Relaxed structures: Fd-3m SrPd2(100) on Fm-3m ThP(100)

5 cells of SrPd2(100) on 9 of ThP(100), with [031] along [011]; the film is strained by +0.3% and +0.3% in the plane and −0.2% along its normal. The learned potential PET-MAD placed the film on the substrate, for up to three pairs of terminations. DFT then relaxed up to 6 Å on each side of the interface, with the rest of the substrate held and the rest of the film rigid, and the same atoms of each slab alone.

The interface (36 P, 60 Pd, 30 Sr and 36 Th atoms), relaxed in r2SCAN+rVV10:
162
Lattice="12.4192 0 0 0 12.4192 0 0 0 35.84" pbc="T T F"
P 0.01 4.136 7.033
P 4.149 4.136 7.033
P 8.289 4.136 7.033
P 0.01 8.276 7.033
P 4.149 8.276 7.033
P 8.289 8.276 7.033
P 0.01 12.415 7.033
P 4.149 12.415 7.033
P 8.289 12.415 7.033
Th 2.078 2.066 7.239
Th 6.217 2.066 7.239
Th 10.357 2.066 7.239
Th 2.078 6.206 7.239
Th 6.217 6.206 7.239
Th 10.357 6.206 7.239
Th 2.078 10.346 7.239
Th 6.217 10.346 7.239
Th 10.357 10.346 7.239
Th 0.003 0.001 10.026
Th 4.143 0.001 10.026
Th 8.282 0.001 10.026
P 2.072 2.07 10.015
P 6.212 2.07 10.015
P 10.352 2.07 10.015
Th 0.003 4.141 10.026
Th 4.143 4.141 10.026
Th 8.282 4.141 10.026
P 2.072 6.209 10.015
P 6.212 6.209 10.015
P 10.352 6.209 10.015
Th 0.003 8.28 10.026
Th 4.143 8.28 10.026
Th 8.282 8.28 10.026
P 2.072 10.349 10.015
P 6.212 10.349 10.015
P 10.352 10.349 10.015
P 4.142 0 12.915
Th 2.073 2.065 12.907
Th 6.225 2.058 12.877
Th 10.347 2.074 12.928
P 0.012 4.146 12.916
Th 2.089 6.216 12.925
Th 6.195 6.203 12.925
Th 10.352 6.21 12.874
P 8.272 8.273 12.916
Th 10.356 10.345 12.929
Th 2.059 10.361 12.878
Th 6.211 10.354 12.907
P 12.411 0.009 12.993
P 4.143 4.126 12.993
P 8.275 4.143 12.959
P 0.009 8.277 12.959
P 4.14 8.294 12.993
P 8.292 12.411 12.994
Th 0.093 4.24 15.704
Th 8.191 8.178 15.705
Th 4.142 0 15.754
P 6.255 2.037 15.78
Th 8.277 4.159 15.848
P 10.352 6.209 15.826
Th 0.007 8.26 15.847
P 2.029 10.383 15.781
Th 12.334 0.012 15.879
P 1.993 2.02 15.879
P 10.457 2.202 15.876
Th 4.125 4.011 15.865
P 6.059 6.153 15.908
P 2.225 6.265 15.91
Th 4.159 8.407 15.864
P 10.246 10.216 15.878
P 6.292 10.398 15.879
Th 8.369 12.407 15.881
Pd 3.327 1.294 18.038
Pd 9.767 1.25 17.988
Pd 2.111 3.666 17.952
Pd 1.031 6.248 18.011
Pd 7.25 6.181 18.01
Pd 6.171 8.766 17.95
Pd 4.951 11.137 18.042
Pd 10.932 11.178 17.988
Pd 8.494 3.682 18.397
Pd 12.205 8.746 18.395
Sr 6.446 1.438 18.825
Sr 1.835 10.99 18.826
Sr 4.141 6.213 18.885
Sr 11.476 3.721 19.018
Sr 9.222 8.71 19.019
Pd 11.636 0.553 19.96
Pd 4.096 3.171 19.972
Pd 4.186 9.255 19.972
Pd 9.063 11.875 19.96
Pd 1.618 1.871 20.05
Pd 6.562 4.422 20.081
Pd 9.069 5.692 20.072
Pd 11.63 6.738 20.072
Pd 1.718 8.007 20.08
Pd 6.662 10.557 20.052
Sr 4.14 0.005 20.967
Sr 1.657 4.949 20.975
Sr 6.623 7.479 20.975
Sr 9.046 2.404 21.056
Sr 11.654 10.023 21.056
Pd 7.223 0.013 21.942
Pd 5.961 2.483 21.936
Pd 12.169 2.473 21.935
Pd 2.32 9.945 21.936
Pd 8.531 9.955 21.936
Pd 1.058 12.415 21.941
Pd 10.944 4.938 21.966
Pd 4.725 4.985 21.957
Pd 3.555 7.442 21.957
Pd 9.756 7.491 21.966
Sr 10.35 0.004 22.925
Sr 2.893 2.483 22.911
Sr 7.859 4.984 22.908
Sr 0.422 7.444 22.908
Sr 5.387 9.944 22.912
Pd 5.381 0.625 23.904
Pd 7.867 1.868 23.904
Pd 10.349 3.109 23.904
Pd 0.416 4.352 23.904
Pd 2.897 5.592 23.904
Pd 5.383 6.836 23.904
Pd 7.865 8.076 23.904
Pd 10.351 9.319 23.904
Pd 0.413 10.56 23.904
Pd 2.9 11.803 23.904
Sr 0.414 1.247 24.843
Sr 5.381 3.731 24.843
Sr 10.349 6.215 24.843
Sr 2.898 8.699 24.843
Sr 7.865 11.182 24.843
Pd 3.524 1.238 25.884
Pd 9.724 1.256 25.884
Pd 2.273 3.74 25.884
Pd 8.492 3.722 25.884
Pd 1.04 6.206 25.884
Pd 7.24 6.224 25.884
Pd 6.008 8.69 25.884
Pd 12.208 8.708 25.884
Pd 4.756 11.192 25.884
Pd 10.976 11.173 25.884
Sr 6.618 1.245 26.721
Sr 11.585 3.728 26.721
Sr 4.134 6.212 26.721
Sr 9.102 8.696 26.721
Sr 1.65 11.18 26.721
Pd 11.628 0.642 27.766
Pd 1.615 1.847 27.761
Pd 4.177 3.126 27.766
Pd 6.583 4.331 27.761
Pd 9.144 5.61 27.766
Pd 11.55 6.815 27.761
Pd 1.693 8.094 27.766
Pd 4.099 9.299 27.761
Pd 6.66 10.578 27.766
Pd 9.066 11.783 27.761
Sr 4.133 0.004 28.851
Sr 9.1 2.488 28.851
Sr 1.649 4.972 28.851
Sr 6.617 7.456 28.851
Sr 11.584 9.94 28.851

The strained slab of Fd-3m SrPd2(100) alone (60 Pd and 30 Sr atoms), relaxed in r2SCAN+rVV10:
90
Lattice="12.4192 0 0 0 12.4192 0 0 0 24" pbc="T T F"
Pd 3.526 1.239 6.698
Pd 9.729 1.25 6.699
Pd 2.277 3.734 6.699
Pd 8.493 3.723 6.698
Pd 1.042 6.207 6.698
Pd 7.245 6.218 6.699
Pd 6.009 8.691 6.698
Pd 12.213 8.702 6.699
Pd 4.761 11.185 6.699
Pd 10.977 11.175 6.698
Sr 6.626 1.244 7.046
Sr 11.594 3.728 7.046
Sr 4.142 6.212 7.046
Sr 9.11 8.696 7.046
Sr 1.659 11.18 7.046
Pd 11.62 0.636 8.526
Pd 1.635 1.853 8.527
Pd 4.169 3.12 8.526
Pd 6.602 4.337 8.527
Pd 9.136 5.604 8.526
Pd 11.57 6.82 8.527
Pd 1.685 8.087 8.526
Pd 4.119 9.304 8.527
Pd 6.652 10.571 8.526
Pd 9.086 11.788 8.527
Sr 4.143 0.001 9.384
Sr 9.11 2.485 9.384
Sr 1.659 4.968 9.384
Sr 6.626 7.452 9.384
Sr 11.594 9.936 9.384
Pd 7.238 0.023 10.406
Pd 6.018 2.463 10.405
Pd 12.206 2.507 10.406
Pd 10.985 4.947 10.405
Pd 4.755 4.991 10.406
Pd 3.534 7.431 10.405
Pd 9.722 7.475 10.406
Pd 8.501 9.915 10.405
Pd 2.271 9.959 10.406
Pd 1.05 12.399 10.405
Sr 10.353 0.001 11.34
Sr 2.902 2.485 11.34
Sr 7.87 4.968 11.34
Sr 0.418 7.452 11.34
Sr 5.386 9.936 11.34
Pd 5.385 0.622 12.35
Pd 7.871 1.865 12.35
Pd 10.353 3.105 12.35
Pd 0.42 4.348 12.35
Pd 2.901 5.589 12.35
Pd 5.388 6.832 12.35
Pd 7.869 8.073 12.35
Pd 10.355 9.316 12.35
Pd 0.417 10.557 12.35
Pd 2.904 11.8 12.35
Sr 0.418 1.244 13.289
Sr 5.386 3.728 13.289
Sr 10.353 6.212 13.289
Sr 2.902 8.695 13.289
Sr 7.869 11.179 13.289
Pd 3.528 1.235 14.33
Pd 9.728 1.253 14.33
Pd 2.277 3.737 14.33
Pd 8.496 3.719 14.33
Pd 1.045 6.202 14.33
Pd 7.244 6.221 14.33
Pd 6.012 8.686 14.33
Pd 12.212 8.704 14.33
Pd 4.761 11.188 14.33
Pd 10.98 11.17 14.33
Sr 6.622 1.241 15.167
Sr 11.59 3.725 15.167
Sr 4.138 6.209 15.167
Sr 9.106 8.693 15.167
Sr 1.654 11.177 15.167
Pd 11.632 0.639 16.212
Pd 1.619 1.844 16.207
Pd 4.181 3.123 16.212
Pd 6.587 4.328 16.207
Pd 9.148 5.607 16.212
Pd 11.554 6.812 16.207
Pd 1.697 8.091 16.212
Pd 4.103 9.296 16.207
Pd 6.665 10.574 16.212
Pd 9.07 11.779 16.207
Sr 4.137 0.001 17.297
Sr 9.104 2.485 17.297
Sr 1.653 4.969 17.297
Sr 6.621 7.453 17.297
Sr 11.588 9.937 17.297

The interface (36 P, 60 Pd, 30 Sr and 36 Th atoms), relaxed in r2SCAN+rVV10:
162
Lattice="12.4192 0 0 0 12.4192 0 0 0 35.84" pbc="T T F"
P 0.01 4.136 6.886
P 4.149 4.136 6.886
P 8.289 4.136 6.886
P 0.01 8.276 6.886
P 4.149 8.276 6.886
P 8.289 8.276 6.886
P 0.01 12.415 6.886
P 4.149 12.415 6.886
P 8.289 12.415 6.886
Th 2.078 2.066 7.091
Th 6.217 2.066 7.091
Th 10.357 2.066 7.091
Th 2.078 6.206 7.091
Th 6.217 6.206 7.091
Th 10.357 6.206 7.091
Th 2.078 10.346 7.091
Th 6.217 10.346 7.091
Th 10.357 10.346 7.091
Th 0.003 0.001 9.879
Th 4.143 0.001 9.879
Th 8.282 0.001 9.879
P 2.072 2.07 9.868
P 6.212 2.07 9.868
P 10.352 2.07 9.868
Th 0.003 4.141 9.879
Th 4.143 4.141 9.879
Th 8.282 4.141 9.879
P 2.072 6.209 9.868
P 6.212 6.209 9.868
P 10.352 6.209 9.868
Th 0.003 8.28 9.879
Th 4.143 8.28 9.879
Th 8.282 8.28 9.879
P 2.072 10.349 9.868
P 6.212 10.349 9.868
P 10.352 10.349 9.868
P 4.134 0 12.735
Th 2.068 2.081 12.746
Th 10.336 2.054 12.748
Th 6.223 6.228 12.749
Th 10.326 6.197 12.723
P 0.01 8.262 12.745
Th 6.213 2.058 12.754
P 4.157 4.15 12.798
P 8.271 4.129 12.807
P 12.406 4.138 12.838
Th 2.082 6.201 12.776
P 8.282 8.297 12.8
Th 2.07 10.348 12.764
Th 6.199 10.345 12.788
Th 10.373 10.347 12.777
P 0.001 0.009 12.85
P 4.138 8.276 12.893
P 8.281 12.397 12.881
Th 4.013 0.116 15.497
Th 0.059 8.189 15.505
P 1.977 2.259 15.613
Th 4.256 4.116 15.629
P 10.313 6.296 15.554
Th 8.355 8.37 15.634
Th 0.081 0.038 15.743
P 6.298 1.97 15.657
P 10.296 1.956 15.68
Th 8.263 4.123 15.656
Th 12.239 4.151 15.704
P 6.248 6.261 15.682
P 2.05 10.35 15.748
P 2.067 6.045 15.76
Th 4.112 8.283 15.843
P 10.517 10.331 15.802
P 6.031 10.421 15.751
Th 8.263 12.281 15.798
Pd 10.026 5.294 17.643
Pd 2.284 1.21 17.7
Pd 4.979 2.315 17.65
Pd 2.144 7.455 17.725
Pd 7.286 9.926 17.73
Sr 9.883 2.053 18.608
Sr 2.249 4.311 18.597
Sr 7.022 6.632 18.581
Sr 12.172 9.594 18.599
Sr 4.801 11.628 18.66
Pd 7.96 11.871 19.48
Pd 0.388 1.825 19.593
Pd 6.715 1.909 19.615
Pd 5.294 4.285 19.584
Pd 11.62 4.362 19.582
Pd 4.072 6.829 19.595
Pd 2.825 9.281 19.59
Pd 9.029 9.286 19.61
Pd 1.648 11.809 19.589
Pd 10.332 6.861 19.703
Sr 3.531 1.828 20.603
Sr 8.469 4.359 20.633
Sr 0.939 6.858 20.571
Sr 5.978 9.212 20.64
Sr 10.904 11.874 20.663
Pd 8.493 1.247 21.532
Pd 10.965 2.51 21.54
Pd 1.03 3.725 21.517
Pd 3.47 4.964 21.517
Pd 5.963 6.174 21.53
Pd 8.44 7.438 21.532
Pd 10.941 8.756 21.527
Pd 0.991 9.954 21.519
Pd 3.521 11.15 21.515
Pd 6.013 12.393 21.47
Sr 1.036 0.622 22.508
Sr 5.987 3.106 22.511
Sr 10.961 5.593 22.538
Sr 3.469 8.061 22.501
Sr 8.449 10.556 22.506
Pd 4.121 0.622 23.475
Pd 10.33 0.622 23.475
Pd 2.879 3.106 23.475
Pd 9.088 3.106 23.475
Pd 1.637 5.59 23.475
Pd 7.846 5.59 23.475
Pd 0.395 8.074 23.475
Pd 6.604 8.074 23.475
Pd 5.362 10.558 23.475
Pd 11.572 10.558 23.475
Sr 7.206 0.612 24.452
Sr 12.173 3.096 24.452
Sr 4.722 5.58 24.452
Sr 9.689 8.064 24.452
Sr 2.238 10.547 24.452
Pd 12.195 0.003 25.411
Pd 2.287 1.259 25.436
Pd 4.744 2.487 25.411
Pd 7.255 3.743 25.436
Pd 9.711 4.971 25.411
Pd 12.223 6.227 25.436
Pd 2.26 7.455 25.411
Pd 4.771 8.711 25.436
Pd 7.228 9.938 25.411
Pd 9.739 11.195 25.436
Sr 9.669 1.848 26.392
Sr 2.217 4.332 26.392
Sr 7.185 6.815 26.392
Sr 12.152 9.299 26.392
Sr 4.701 11.783 26.392
Pd 0.419 1.884 27.286
Pd 6.633 1.874 27.285
Pd 5.387 4.368 27.286
Pd 11.6 4.358 27.285
Pd 4.149 6.841 27.285
Pd 10.354 6.851 27.286
Pd 2.903 9.335 27.286
Pd 9.116 9.325 27.285
Pd 1.665 11.809 27.285
Pd 7.87 11.819 27.286
Sr 3.509 1.871 28.625
Sr 8.477 4.354 28.625
Sr 1.025 6.838 28.625
Sr 5.993 9.322 28.625
Sr 10.961 11.806 28.625
Pd 10.904 2.462 29.006
Pd 3.453 4.946 29.006
Pd 8.42 7.43 29.006
Pd 0.969 9.914 29.006
Pd 5.936 12.398 29.006

The strained slab of Fd-3m SrPd2(100) alone (60 Pd and 30 Sr atoms), relaxed in r2SCAN+rVV10:
90
Lattice="12.4192 0 0 0 12.4192 0 0 0 25.6" pbc="T T F"
Pd 4.707 2.467 7.233
Pd 2.307 1.254 7.267
Pd 9.649 4.965 7.269
Pd 2.21 7.428 7.265
Pd 7.224 9.906 7.27
Sr 2.214 4.316 7.626
Sr 4.742 11.794 7.633
Sr 7.207 6.827 7.672
Sr 9.644 1.954 7.756
Sr 12.259 9.247 7.763
Pd 0.324 1.826 8.972
Pd 6.634 1.88 8.988
Pd 11.562 4.342 9.003
Pd 5.377 4.364 8.988
Pd 4.139 6.831 8.994
Pd 10.362 6.85 8.998
Pd 2.887 9.315 9.001
Pd 9.162 9.346 8.987
Pd 1.574 11.762 8.981
Pd 7.904 11.83 8.982
Sr 3.497 1.859 9.907
Sr 8.415 4.375 9.928
Sr 1.009 6.763 9.919
Sr 5.953 9.307 9.884
Sr 10.946 11.8 9.926
Pd 8.485 1.258 10.871
Pd 10.925 2.469 10.867
Pd 1.018 3.716 10.863
Pd 3.49 4.956 10.866
Pd 6.006 6.228 10.863
Pd 8.463 7.465 10.86
Pd 10.984 8.704 10.869
Pd 0.999 9.918 10.869
Pd 3.51 11.181 10.858
Pd 5.978 12.407 10.852
Sr 1.023 0.622 11.838
Sr 5.979 3.101 11.848
Sr 3.502 8.07 11.846
Sr 8.46 10.552 11.839
Sr 10.947 5.588 11.852
Pd 4.12 0.62 12.816
Pd 10.329 0.62 12.816
Pd 2.878 3.103 12.816
Pd 9.087 3.103 12.816
Pd 1.636 5.587 12.816
Pd 7.845 5.587 12.816
Pd 0.394 8.071 12.816
Pd 6.604 8.071 12.816
Pd 5.362 10.555 12.816
Pd 11.571 10.555 12.816
Sr 7.205 0.609 13.793
Sr 12.172 3.093 13.793
Sr 4.721 5.577 13.793
Sr 9.689 8.061 13.793
Sr 2.237 10.545 13.793
Pd 12.195 0 14.752
Pd 2.287 1.256 14.776
Pd 4.743 2.484 14.752
Pd 7.254 3.74 14.776
Pd 9.711 4.968 14.752
Pd 12.222 6.224 14.776
Pd 2.259 7.452 14.752
Pd 4.77 8.708 14.776
Pd 7.227 9.936 14.752
Pd 9.738 11.192 14.776
Sr 9.668 1.845 15.733
Sr 2.216 4.329 15.733
Sr 7.184 6.812 15.733
Sr 12.152 9.296 15.733
Sr 4.7 11.78 15.733
Pd 0.418 1.881 16.627
Pd 6.632 1.871 16.626
Pd 5.386 4.365 16.627
Pd 11.6 4.355 16.626
Pd 4.148 6.839 16.626
Pd 10.354 6.849 16.627
Pd 2.902 9.333 16.627
Pd 9.116 9.323 16.626
Pd 1.664 11.806 16.626
Pd 7.87 11.816 16.627
Sr 3.508 1.868 17.966
Sr 8.476 4.352 17.966
Sr 1.024 6.835 17.966
Sr 5.992 9.319 17.966
Sr 10.96 11.803 17.966
Pd 10.903 2.459 18.346
Pd 3.452 4.943 18.346
Pd 8.419 7.427 18.346
Pd 0.968 9.911 18.346
Pd 5.936 12.395 18.346

The interface (36 P, 60 Pd, 30 Sr and 36 Th atoms), relaxed in r2SCAN+rVV10:
162
Lattice="12.4192 0 0 0 12.4192 0 0 0 34.56" pbc="T T F"
P 0.01 4.136 6.501
P 4.149 4.136 6.501
P 8.289 4.136 6.501
P 0.01 8.276 6.501
P 4.149 8.276 6.501
P 8.289 8.276 6.501
P 0.01 12.415 6.501
P 4.149 12.415 6.501
P 8.289 12.415 6.501
Th 2.078 2.066 6.706
Th 6.217 2.066 6.706
Th 10.357 2.066 6.706
Th 2.078 6.206 6.706
Th 6.217 6.206 6.706
Th 10.357 6.206 6.706
Th 2.078 10.346 6.706
Th 6.217 10.346 6.706
Th 10.357 10.346 6.706
Th 0.003 0.001 9.494
Th 4.143 0.001 9.494
Th 8.282 0.001 9.494
P 2.072 2.07 9.483
P 6.212 2.07 9.483
P 10.352 2.07 9.483
Th 0.003 4.141 9.494
Th 4.143 4.141 9.494
Th 8.282 4.141 9.494
P 2.072 6.209 9.483
P 6.212 6.209 9.483
P 10.352 6.209 9.483
Th 0.003 8.28 9.494
Th 4.143 8.28 9.494
Th 8.282 8.28 9.494
P 2.072 10.349 9.483
P 6.212 10.349 9.483
P 10.352 10.349 9.483
P 12.397 0 12.323
Th 6.195 2.042 12.324
Th 2.073 6.203 12.347
Th 2.04 10.323 12.332
Th 10.335 10.316 12.337
Th 2.071 2.061 12.405
Th 10.335 2.08 12.367
P 4.137 4.124 12.419
Th 6.182 6.204 12.4
Th 10.318 6.185 12.422
P 4.129 8.286 12.431
P 8.261 8.255 12.414
Th 6.205 10.344 12.408
P 4.121 12.391 12.425
P 8.275 12.407 12.408
P 0 4.141 12.482
P 8.246 4.133 12.473
P 12.399 8.242 12.486
Th 0.016 -0.001 15.08
P 6.173 1.936 15.173
P 10.327 2.223 15.241
Th 4.154 4.015 15.231
P 2.166 6.235 15.216
Th 8.171 8.283 15.238
P 1.965 10.268 15.188
P 10.354 10.251 15.191
Th 8.368 12.4 15.238
P 6.091 6.224 15.335
Th 4.157 8.391 15.295
Th 4.02 12.338 15.3
Th 8.078 4.107 15.385
Th 0.115 4.194 15.391
P 10.193 6.12 15.493
Th 12.36 8.132 15.459
P 2.07 2.025 15.668
P 6.249 10.444 15.896
Pd 10.829 0.739 17.101
Pd 6.22 5.505 17.585
Pd 6.139 8.279 17.572
Sr 6.083 0.957 17.892
Pd 1.616 3.203 17.87
Sr 3.193 6.07 17.933
Pd 4.409 10.622 17.867
Sr 1.333 10.816 17.949
Pd 3.036 0.841 18.055
Sr 10.513 3.514 18.103
Sr 10.053 10.352 18.088
Pd 0.239 5.552 18.38
Pd 11.976 8.127 18.403
Pd 7.662 3.438 18.628
Sr 9.06 6.61 18.589
Pd 8.832 0.704 18.783
Sr 6.933 10.556 19.513
Sr 4.58 3.389 19.606
Sr 12.18 0.901 19.754
Sr 2.11 8.291 19.93
Pd 4.566 0.187 20.371
Pd 6.985 7.696 20.376
Pd 12.11 3.828 20.527
Pd 2.087 5.068 20.467
Pd 4.616 6.407 20.523
Pd 12.062 10.089 20.515
Pd 7.036 1.453 20.623
Pd 9.525 2.605 20.643
Pd 9.573 8.87 20.58
Pd 2.189 11.398 20.596
Sr 7.247 4.652 21.39
Sr 11.79 6.809 21.36
Sr 2.185 2.061 21.588
Sr 4.606 9.491 21.606
Sr 9.5 11.941 21.585
Pd 5.166 2.031 22.444
Pd 3.979 4.517 22.442
Pd 8.855 6.994 22.431
Pd 7.639 9.473 22.431
Pd 6.366 11.937 22.426
Pd 11.428 2.023 22.499
Pd 10.18 4.5 22.469
Pd 2.677 6.95 22.466
Pd 1.46 9.482 22.506
Pd 0.224 11.954 22.464
Sr 8.289 2.015 23.462
Sr 0.838 4.499 23.462
Sr 5.806 6.982 23.462
Sr 10.773 9.466 23.462
Sr 3.322 11.95 23.462
Pd 10.793 0.162 24.417
Pd 0.822 1.387 24.418
Pd 3.341 2.645 24.417
Pd 5.79 3.871 24.418
Pd 8.309 5.129 24.417
Pd 10.758 6.354 24.418
Pd 0.857 7.613 24.417
Pd 3.306 8.838 24.418
Pd 5.825 10.097 24.417
Pd 8.274 11.322 24.418
Sr 5.805 0.774 25.425
Sr 10.773 3.258 25.425
Sr 3.321 5.742 25.425
Sr 8.289 8.226 25.425
Sr 0.837 10.71 25.425
Pd 2.697 0.787 26.274
Pd 8.922 0.76 26.276
Pd 1.47 3.244 26.276
Pd 7.665 3.271 26.274
Pd 6.438 5.728 26.276
Pd 0.213 5.755 26.274
Pd 5.181 8.239 26.274
Pd 11.406 8.211 26.276
Pd 3.954 10.695 26.276
Pd 10.149 10.723 26.274
Sr 12.017 0.773 27.771
Sr 4.565 3.257 27.771
Sr 9.533 5.741 27.771
Sr 2.082 8.225 27.771
Sr 7.049 10.709 27.771
Pd 4.578 0.156 28.115
Pd 7.042 1.388 28.11
Pd 9.545 2.64 28.115
Pd 12.01 3.871 28.11
Pd 2.094 5.124 28.115
Pd 4.558 6.355 28.11
Pd 7.061 7.608 28.115
Pd 9.526 8.839 28.11
Pd 12.029 10.091 28.115
Pd 2.074 11.323 28.11

The strained slab of Fd-3m SrPd2(100) alone (60 Pd and 30 Sr atoms), relaxed in r2SCAN+rVV10:
90
Lattice="12.4192 0 0 0 12.4192 0 0 0 24" pbc="T T F"
Sr 5.776 0.744 6.713
Sr 10.743 3.228 6.713
Sr 3.292 5.711 6.713
Sr 8.259 8.195 6.713
Sr 0.808 10.679 6.713
Pd 8.892 0.717 7.803
Pd 2.654 0.768 7.803
Pd 1.441 3.201 7.803
Pd 7.622 3.252 7.803
Pd 0.17 5.736 7.803
Pd 6.409 5.685 7.803
Pd 5.138 8.22 7.803
Pd 11.376 8.169 7.803
Pd 3.925 10.653 7.803
Pd 10.105 10.704 7.803
Sr 11.981 0.742 8.843
Sr 4.53 3.226 8.843
Sr 9.497 5.71 8.843
Sr 2.046 8.193 8.843
Sr 7.013 10.677 8.843
Pd 4.54 0.128 9.668
Pd 7.006 1.358 9.669
Pd 9.508 2.612 9.668
Pd 11.974 3.842 9.669
Pd 2.056 5.096 9.668
Pd 4.523 6.326 9.669
Pd 7.024 7.58 9.668
Pd 9.49 8.81 9.669
Pd 11.992 10.063 9.668
Pd 2.039 11.294 9.669
Sr 2.046 1.984 10.72
Sr 7.014 4.468 10.72
Sr 11.982 6.952 10.72
Sr 4.53 9.435 10.72
Sr 9.498 11.919 10.72
Pd 5.152 1.98 11.64
Pd 11.361 1.99 11.64
Pd 3.909 4.474 11.64
Pd 10.12 4.463 11.64
Pd 2.669 6.947 11.64
Pd 8.877 6.958 11.64
Pd 1.426 9.441 11.64
Pd 7.636 9.431 11.64
Pd 0.185 11.915 11.64
Pd 6.393 11.925 11.64
Sr 8.256 1.983 12.64
Sr 0.804 4.467 12.64
Sr 5.772 6.951 12.64
Sr 10.739 9.435 12.64
Sr 3.288 11.919 12.64
Pd 10.759 0.13 13.596
Pd 0.789 1.355 13.597
Pd 3.307 2.614 13.596
Pd 5.756 3.839 13.597
Pd 8.275 5.098 13.596
Pd 10.724 6.323 13.597
Pd 0.823 7.582 13.596
Pd 3.273 8.807 13.597
Pd 5.791 10.065 13.596
Pd 8.24 11.291 13.597
Sr 5.771 0.743 14.603
Sr 10.739 3.227 14.603
Sr 3.288 5.71 14.603
Sr 8.255 8.194 14.603
Sr 0.804 10.678 14.603
Pd 8.888 0.728 15.455
Pd 2.664 0.756 15.452
Pd 1.437 3.212 15.455
Pd 7.631 3.24 15.452
Pd 0.18 5.723 15.452
Pd 6.404 5.696 15.455
Pd 5.147 8.207 15.452
Pd 11.372 8.18 15.455
Pd 3.921 10.664 15.455
Pd 10.115 10.691 15.452
Sr 11.983 0.742 16.95
Sr 4.532 3.225 16.95
Sr 9.499 5.709 16.95
Sr 2.048 8.193 16.95
Sr 7.015 10.677 16.95
Pd 4.544 0.125 17.294
Pd 7.008 1.356 17.289
Pd 9.512 2.608 17.294
Pd 11.976 3.84 17.289
Pd 2.06 5.092 17.294
Pd 4.524 6.324 17.289
Pd 7.028 7.576 17.294
Pd 9.492 8.808 17.289
Pd 11.995 10.06 17.294
Pd 2.041 11.291 17.289
